Relaxed structures from a DFT study of one Ni atom on free-standing graphene with a divacancy whose 4 rim atoms are replaced by N

They can include metastable forms and reference structures, such as a clean host or a free molecule. Learned potentials proposed many of the starting structures, and made any amorphous part.

A slab (C66N4Ni, net moment 2 μB), relaxed in r2SCAN+rVV10:
71
Lattice="14.7285 0 0 -7.3642 12.7552 0 0 0 14" pbc="T T F"
Ni -0.001 0 7.023
C 9.236 0.338 7.024
C 11.751 0.279 7.025
C 4.255 0.383 7.015
C 6.743 0.355 7.019
N 1.81 0.459 7.017
C 11.764 1.711 7.021
N -0.509 1.799 7.017
C 1.872 1.827 7.007
C 4.305 1.794 7.004
C 6.77 1.769 7.009
C 9.255 1.754 7.017
C 10.507 2.437 7.016
C 12.997 2.438 7.016
C 0.644 2.536 7.006
C 3.087 2.518 6.997
C 5.541 2.484 6.998
C 8.015 2.466 7.007
C -1.798 3.877 7.008
C 0.635 3.933 6.996
C 3.082 3.927 6.984
C 5.54 3.899 6.985
C 8.005 3.881 6.996
C 10.472 3.862 7.007
C -0.601 4.626 7
C 1.858 4.634 6.985
C 4.312 4.613 6.978
C 6.769 4.595 6.985
C 9.235 4.581 6.999
C 11.689 4.587 7.006
C -3.066 6.018 7.003
C -0.622 6.042 6.997
C 1.837 6.042 6.982
C 4.297 6.022 6.975
C 6.757 6.007 6.981
C 9.217 6.007 6.995
C -1.855 6.749 7.002
C 0.605 6.749 6.991
C 3.064 6.734 6.979
C 5.524 6.713 6.978
C 7.983 6.714 6.989
C 10.427 6.737 7.001
C 3.05 8.142 6.99
C 5.503 8.121 6.989
C 7.962 8.129 6.997
C -4.328 8.169 7.006
C -1.874 8.175 7.006
C 0.592 8.161 6.999
C 4.279 8.828 6.995
C 6.726 8.822 6.998
C -3.111 8.894 7.011
C -0.643 8.874 7.008
C 1.821 8.856 7.001
C 9.16 8.878 7.007
C 4.275 10.237 7.011
C 6.717 10.22 7.012
C -5.636 10.318 7.016
C -3.146 10.319 7.017
C -0.653 10.29 7.016
C 1.82 10.272 7.014
C 5.489 10.928 7.017
C -4.402 11.045 7.019
C -1.894 11.002 7.02
C 0.591 10.987 7.02
C 3.057 10.961 7.019
N 7.871 10.957 7.018
N 5.551 12.296 7.025
C -1.875 12.418 7.019
C 0.619 12.4 7.023
C 3.107 12.373 7.025
C -4.39 12.477 7.019
